Relaxed structures from a DFT study of an O vacancy near the interface of SiO2 on GaN(1-100)

They can include metastable forms and reference structures, such as a clean host or a free molecule. Learned potentials proposed many of the starting structures, and made any amorphous part.

A periodic cell (Ga160H8N160O139Si70, charge +1, net moment 1 μB), relaxed in HSE06:
537
Lattice="12.7344 10.3688 0 -12.7344 10.3688 0 -0.7418 0.9081 25.2844" pbc="T T T"
N -1.837 4.748 0.446
N -1.859 15.016 0.467
N 4.568 4.826 0.597
Ga 1.409 8.061 0.605
N 1.495 10.044 0.589
N -11.531 10.146 0.579
Ga -1.834 13.066 0.623
N 4.559 15.201 0.637
Ga 1.318 18.481 0.581
N -5.026 4.635 0.703
N 1.382 4.816 0.717
Ga -8.241 8.035 0.745
Ga -5.025 8.032 0.675
Ga -1.809 7.964 0.665
Ga 7.747 8.018 0.681
N 10.821 9.803 0.737
N -1.881 9.906 0.654
N -8.234 9.983 0.679
Ga -8.18 13.211 0.692
Ga 1.407 13.152 0.683
N -5.032 14.963 0.697
N 1.379 15.106 0.661
Ga -1.817 18.203 0.741
Ga 1.394 2.892 0.78
Ga 4.563 8.07 0.793
N 4.662 10.022 0.8
Ga 4.595 13.25 0.807
Ga -1.793 2.892 0.881
N -5.068 9.995 0.88
N 7.731 10.009 0.874
Ga -5.024 13.049 0.924
Ga 7.729 13.102 0.957
Ga -0.238 5.499 1.522
Ga -0.197 10.604 1.499
Ga -0.258 15.768 1.486
Ga -6.589 5.441 1.648
Ga -3.434 5.416 1.563
Ga 6.161 5.415 1.633
Ga 2.993 5.502 1.598
N -3.409 7.343 1.625
N -6.615 7.382 1.65
N -0.185 7.424 1.601
Ga -9.854 10.679 1.553
N -0.213 12.547 1.581
Ga -3.419 15.69 1.566
Ga 2.937 15.866 1.576
N -0.178 17.729 1.63
N 2.859 17.82 1.631
N -0.236 2.211 1.671
N 2.937 7.439 1.671
N 6.171 7.371 1.665
Ga -6.677 10.619 1.74
Ga -3.414 10.573 1.715
Ga 9.334 10.557 1.747
Ga 12.412 10.6 1.666
Ga 3.014 10.652 1.679
N -3.359 12.51 1.721
N 9.42 12.519 1.727
N -9.77 12.619 1.667
N 2.992 12.6 1.679
N -3.426 17.643 1.656
Ga 6.17 10.641 1.822
N -6.679 12.559 1.761
N 6.13 12.579 1.835
N -3.394 4.782 3.418
N -0.239 4.811 3.377
N 2.967 4.816 3.43
Ga -0.205 8.03 3.444
N -9.814 10.006 3.406
N -0.206 9.984 3.378
Ga -0.226 13.186 3.421
N -3.399 15.127 3.433
N -0.236 15.149 3.361
N 2.96 15.19 3.416
Ga -0.223 2.858 3.516
Ga 2.969 2.858 3.494
Ga -9.818 8.044 3.467
Ga -6.604 8.009 3.492
Ga -3.4 7.987 3.471
Ga 2.946 8.035 3.502
Ga 6.157 7.995 3.514
Ga 9.334 7.956 3.49
N -3.4 9.936 3.517
N 9.339 9.927 3.546
N -6.628 9.958 3.537
N 2.973 9.99 3.488
Ga -3.381 13.176 3.518
Ga 2.964 13.231 3.496
N -6.594 15.162 3.472
N 6.142 15.18 3.485
Ga -0.212 18.358 3.465
N -0.244 20.329 3.47
Ga -3.376 2.834 3.562
N 6.152 9.95 3.592
Ga -6.615 13.207 3.553
Ga 6.142 13.231 3.609
Ga 1.348 15.798 4.343
N -1.792 2.187 4.442
N 1.364 2.213 4.396
Ga -4.985 5.434 4.392
Ga -1.803 5.44 4.367
Ga 1.361 5.445 4.354
Ga 4.546 5.441 4.397
N -8.22 7.4 4.395
N -4.997 7.376 4.399
N -1.79 7.383 4.387
N 1.358 7.393 4.412
N 4.542 7.388 4.417
N 7.746 7.358 4.427
Ga -11.378 10.623 4.381
Ga -8.231 10.615 4.402
Ga -5.005 10.597 4.413
Ga -1.783 10.596 4.375
Ga 1.359 10.625 4.369
Ga 10.929 10.591 4.442
N -1.784 12.55 4.403
N -8.209 12.57 4.439
N -4.995 12.554 4.416
N 1.36 12.58 4.377
N 7.767 12.558 4.449
Ga -4.983 15.778 4.389
Ga -1.8 15.774 4.355
Ga 4.53 15.822 4.39
N -1.794 17.728 4.403
N 1.358 17.752 4.418
Ga 4.542 10.62 4.451
Ga 7.754 10.593 4.467
N 4.535 12.577 4.451
Ga 1.366 2.842 6.239
N -4.98 4.79 6.227
N -1.806 4.792 6.208
N 1.359 4.797 6.197
N 4.553 4.795 6.23
Ga -8.202 8.022 6.246
Ga -4.992 8.015 6.244
Ga -1.788 8.016 6.237
N -11.368 9.977 6.214
N -8.207 9.973 6.229
N -4.995 9.966 6.241
N -1.791 9.967 6.214
N 1.367 9.979 6.207
Ga -4.986 13.194 6.249
Ga -1.802 13.195 6.233
Ga 1.36 13.206 6.218
N -4.984 15.149 6.226
N -1.803 15.152 6.203
N 1.361 15.162 6.19
N 4.551 15.171 6.226
Ga -1.806 2.838 6.272
Ga 1.369 8.025 6.254
Ga 4.544 8.018 6.264
Ga 7.747 8.005 6.266
N 4.544 9.97 6.264
N 7.75 9.96 6.283
N 10.935 9.958 6.259
Ga -8.187 13.209 6.26
Ga 4.546 13.216 6.27
Ga 7.758 13.205 6.282
Ga -1.789 18.37 6.251
Ga 1.369 18.387 6.255
Ga 2.951 5.435 7.14
N -6.6 7.382 7.149
N -3.384 7.378 7.144
Ga -6.602 10.606 7.136
Ga -3.389 10.605 7.136
N -9.783 12.566 7.147
N -0.22 12.562 7.147
N 2.948 12.567 7.142
Ga -6.577 15.793 7.149
Ga -0.22 15.793 7.147
Ga 2.947 15.803 7.137
Ga 6.154 15.8 7.147
N -0.218 2.194 7.162
Ga -3.389 5.428 7.16
Ga -0.221 5.433 7.154
N -0.205 7.384 7.197
N 2.95 7.388 7.197
N 6.139 7.376 7.168
Ga -9.787 10.611 7.158
Ga -0.212 10.607 7.151
Ga 2.946 10.611 7.16
Ga 6.141 10.608 7.167
Ga 9.347 10.604 7.181
N -6.584 12.563 7.15
N -3.393 12.561 7.163
N 6.154 12.567 7.162
N 9.344 12.562 7.194
Ga -3.388 15.783 7.152
N -3.381 17.737 7.161
N -0.202 17.747 7.203
N 2.95 17.756 7.196
Ga -0.208 20.974 7.168
Ga -0.225 2.836 8.992
N -3.386 4.785 8.997
N -0.225 4.794 8.992
N 2.951 4.795 8.968
Ga -6.598 8.016 8.993
Ga -3.371 8.017 8.979
Ga 6.137 8.014 9.009
N -9.78 9.97 8.983
N -6.597 9.966 8.959
N -3.388 9.972 8.969
N -0.207 9.965 8.981
N 2.954 9.97 8.986
N 6.14 9.965 8.985
N 9.347 9.969 9.003
Ga -9.774 13.206 8.972
Ga -6.574 13.207 8.982
Ga -3.397 13.199 9.008
Ga -0.225 13.203 8.976
Ga 2.959 13.205 8.967
Ga 6.161 13.21 8.994
Ga 9.337 13.204 9.035
N -6.569 15.16 8.985
N -3.384 15.15 8.99
N -0.22 15.161 8.986
N 2.954 15.164 8.966
N 6.167 15.164 8.984
Ga -3.369 18.381 8.994
N -0.206 20.333 8.994
Ga -0.184 8.017 9.055
Ga 2.953 8.025 9.057
Ga -0.182 18.384 9.059
Ga 2.954 18.393 9.054
N -4.976 7.359 9.848
N -1.803 2.201 9.947
N 1.369 2.178 9.864
Ga -4.971 5.407 9.936
Ga 4.556 5.439 9.873
Ga 1.369 5.454 9.909
N -1.788 7.367 9.941
N 7.759 7.357 9.859
Ga -11.355 10.58 9.937
Ga -8.185 10.593 9.898
Ga -5.004 10.622 9.856
Ga -1.795 10.607 9.895
Ga 1.376 10.581 9.932
Ga 4.546 10.593 9.91
Ga 7.73 10.623 9.881
Ga 10.944 10.607 9.915
N 1.368 12.546 9.854
N -8.169 12.554 9.861
N -4.998 12.578 9.936
N -1.805 12.567 9.926
N 4.564 12.554 9.865
Ga -4.97 15.772 9.929
Ga -1.806 15.779 9.944
Ga 1.369 15.823 9.906
Ga 4.556 15.808 9.873
Ga -1.81 5.413 9.955
N -8.186 7.39 9.97
N 4.545 7.389 9.979
N 7.734 12.58 9.954
N -1.783 17.735 9.95
N 1.397 7.399 10.074
N 1.399 17.768 10.075
Ga 1.377 2.868 11.645
Ga -4.962 8.032 11.635
Ga 7.771 8.033 11.644
Ga 1.382 13.239 11.633
N 1.362 4.831 11.716
N 4.562 4.8 11.671
N -8.201 9.959 11.714
N -5.013 9.977 11.653
N -1.788 9.951 11.709
N 4.531 9.956 11.726
N 7.719 9.977 11.675
N 10.95 9.953 11.727
Ga -8.179 13.212 11.662
Ga 4.557 13.213 11.667
N 1.365 15.203 11.714
N 4.564 15.171 11.675
Ga -1.792 2.847 11.788
N -4.947 4.775 11.795
N -1.83 4.795 11.808
Ga -8.156 8.025 11.834
Ga -1.78 8.003 11.766
Ga 4.574 8.021 11.847
N -11.349 9.933 11.757
N 1.386 9.93 11.753
Ga -5.019 13.2 11.8
Ga -1.79 13.215 11.766
Ga 7.713 13.201 11.817
N -4.946 15.142 11.786
N -1.823 15.164 11.792
Ga -1.774 18.373 11.775
Ga 1.411 8.012 12.013
Ga 1.412 18.382 12.013
N -9.781 12.593 12.517
N 2.954 12.593 12.515
N -0.163 2.147 12.628
N -6.483 7.332 12.599
N 6.25 7.329 12.604
N -3.415 7.418 12.641
Ga -3.41 10.58 12.575
Ga 9.324 10.578 12.592
N -3.394 12.513 12.624
N -0.159 12.513 12.598
N 9.337 12.512 12.642
Ga -6.586 15.742 12.643
N -3.413 17.791 12.641
Ga -0.212 5.368 12.748
Ga 2.987 5.408 12.65
Ga -6.597 10.545 12.65
Ga -0.205 10.544 12.681
Ga 6.132 10.541 12.668
Ga -9.77 10.613 12.71
Ga 2.959 10.612 12.716
N -6.637 12.506 12.712
N 6.095 12.505 12.726
Ga -0.213 15.736 12.747
Ga 6.147 15.744 12.651
Ga 2.987 15.781 12.652
Ga -0.2 20.915 12.695
Ga -3.395 5.438 12.82
Ga -3.389 15.81 12.792
N -0.245 7.322 12.897
N -0.239 17.692 12.911
N 3.102 7.364 13.103
N 3.105 17.744 13.088
H -3.368 12.782 13.607
H 9.36 12.784 13.625
O 2.901 4.442 14.148
O 2.895 14.813 14.148
Si -6.358 7.968 14.242
Si -3.518 8.183 14.244
O -6.635 9.537 14.17
O 6.093 9.526 14.185
O -3.573 9.774 14.171
O 9.159 9.768 14.186
H -9.845 10.275 14.191
H 2.888 10.27 14.198
Si 0.049 13.124 14.23
Si -9.826 13.228 14.16
Si 2.904 13.229 14.157
O -0.181 14.701 14.241
O -6.742 14.77 14.167
O 5.998 14.773 14.178
Si -3.517 18.544 14.249
Si 0.053 2.769 14.256
O -0.175 4.347 14.252
Si 6.374 7.957 14.25
O -0.229 9.61 14.252
Si -6.968 13.201 14.319
Si 5.764 13.205 14.331
O -0.228 19.985 14.268
Si -0.587 8.075 14.502
Si -0.585 18.449 14.518
O -3.296 5.024 14.601
O -3.248 15.423 14.567
O 1.523 2.308 14.789
O -8.449 12.713 14.809
O 1.517 12.667 14.771
O 4.28 12.719 14.815
O -7.524 7.084 14.928
O 5.215 7.063 14.935
Si 3.639 7.467 14.886
O -4.905 7.604 14.879
O 7.831 7.595 14.882
O -2.131 7.754 14.925
Si 3.638 17.87 14.864
O -2.129 18.123 14.933
O -1.06 12.276 15.035
O -1.047 1.948 15.099
O -6.05 12.533 15.432
O 6.679 12.532 15.448
O 0.16 7.382 15.745
O -9.035 8.925 15.68
O 3.702 8.894 15.693
O 2.857 6.432 15.841
O 2.838 16.839 15.804
O 0.159 17.779 15.775
Si -3.357 15.082 16.129
Si -3.382 4.718 16.177
O -2.369 13.88 16.543
O -4.828 14.541 16.471
Si -1.355 2.32 16.634
O -2.338 3.567 16.619
O -4.832 4.135 16.561
Si -1.366 12.653 16.569
Si -5.468 13.121 16.814
Si 7.242 13.081 16.853
O -4.517 11.897 17.196
O 8.203 11.861 17.223
O -3.063 16.213 17.24
O -3.132 5.894 17.256
Si -8.808 9.149 17.286
Si 3.918 9.13 17.299
O 0.014 13.104 17.259
O 0.017 2.715 17.372
Si 0.108 7.582 17.363
O -1.972 11.395 17.368
O 10.756 11.42 17.405
Si 2.804 16.777 17.431
Si 0.116 17.943 17.396
Si 2.782 6.388 17.471
O 0.435 9.15 17.568
O -9.908 10.266 17.692
O 2.833 10.277 17.666
O 0.44 19.503 17.657
O 1.241 6.571 17.919
O -9.074 7.684 17.946
O 1.27 16.932 17.918
O 3.632 7.676 17.968
O -7.407 9.617 17.976
O 5.31 9.58 18.023
O -6.453 13.439 18.038
O 6.227 13.333 18.069
O 3.447 15.441 18.063
O 3.382 5.055 18.151
O -1.241 7.294 18.18
Si -3.361 11.477 18.193
Si 9.364 11.458 18.219
O -1.232 17.648 18.211
Si 1.463 9.984 18.475
Si -2.605 6.559 18.621
Si -11.242 9.947 18.55
Si -2.599 16.894 18.617
O 9.091 10.022 18.819
O -3.668 10.055 18.809
Si 0.459 12.875 18.79
Si 0.438 2.457 18.907
O 0.817 11.33 19.029
O -11.883 11.29 19.132
O 1.707 13.796 19.063
O -3.814 17.859 19.068
O 1.636 3.435 19.224
O -3.764 7.542 19.152
O -3.25 12.633 19.318
Si 3.104 14.476 19.324
Si 3.108 3.996 19.355
O 9.44 12.588 19.376
O -8.576 13.15 19.367
Si -6.979 12.977 19.481
Si 5.652 9.842 19.611
Si -7.032 9.91 19.55
Si 5.756 12.957 19.559
O 4.195 13.328 19.578
O 1.851 9.027 19.691
O -6.58 11.446 19.735
O 1.933 19.339 19.743
Si -4.142 8.935 19.846
Si 8.595 8.87 19.809
O 6.005 11.398 19.838
O -0.718 13.322 19.782
O -0.766 2.828 19.9
O -2.291 5.616 19.933
O -5.755 9.024 20.04
O -2.29 15.997 19.955
O 6.994 9.02 20.066
Si -2.081 12.775 20.427
Si -2.172 2.388 20.524
O 4.347 9.529 20.541
O -8.344 9.711 20.488
O -6.359 13.832 20.719
O 6.529 13.76 20.747
O 2.968 15.319 20.687
O 3.206 4.658 20.814
Si 2.934 8.768 20.835
O 3.295 7.216 20.885
Si -9.698 8.926 20.905
O -1.794 11.294 20.965
O -3.182 19.338 21.141
O -4.567 5.401 21.167
O 5.517 5.883 21.211
O -3.279 9.126 21.221
O 10.733 11.33 21.233
O -4.544 15.697 21.174
O 5.449 16.102 21.177
O 3.489 17.803 21.206
Si -2.973 5.128 21.323
Si -2.946 15.445 21.337
O -2.676 3.544 21.529
Si 3.917 5.9 21.507
O -2.604 13.87 21.484
Si -6.033 15.188 21.53
Si 6.714 15.156 21.531
Si 3.878 16.308 21.544
O -0.476 19.537 21.689
O -0.649 8.994 21.788
Si -1.985 9.93 21.798
Si -1.964 20.189 21.788
O 2.095 9.133 22.157
O -10.515 9.502 22.172
O -2.384 5.792 22.722
O -2.376 16.101 22.742
Si 0.615 9.287 22.794
Si 0.717 19.904 22.77
O 3.535 5.813 23.089
O 0.374 10.876 23.113
O -12.265 11.123 23.102
O 3.513 16.056 23.116
O -6.044 15.081 23.157
O 6.716 15.072 23.157
O -2.17 10.44 23.317
O 10.546 9.992 23.383
O -7.253 11.054 23.841
O -4.492 11.063 23.835
O 2.699 11.302 23.829
O 5.546 11.149 23.874
O 8.426 11.252 23.854
O -4.461 6.621 23.97
O -4.439 16.974 23.982
Si -2.859 6.497 24.105
O -7.119 6.816 24.131
O 0.606 19.014 24.099
Si -5.838 5.87 24.25
O 5.657 6.859 24.16
O 0.564 8.432 24.161
Si -2.841 16.762 24.152
O -1.641 1.971 24.306
Si 9.97 11.127 24.324
Si -2.963 11.415 24.289
Si -8.755 11.569 24.293
Si 1.154 11.668 24.25
Si -5.826 16.235 24.256
Si 0.038 1.622 24.357
O 0.689 3.066 24.414
Si 4.059 6.642 24.355
O -2.288 7.94 24.396
H 7.142 8.796 24.443
O -2.623 12.976 24.373
O -8.87 13.165 24.432
O 0.832 13.226 24.362
Si 4.025 16.942 24.356
O -9.31 8.036 24.486
O 3.489 8.114 24.514
H -5.684 8.723 24.451
Si -5.861 11.549 24.522
Si 6.981 11.611 24.538
Si 4.109 11.695 24.483
O -2.196 18.161 24.5
O -5.823 13.123 24.632
O 4.165 13.286 24.555
O 7.086 13.181 24.669
H 0.661 6.023 25.024
H 0.658 16.336 24.976
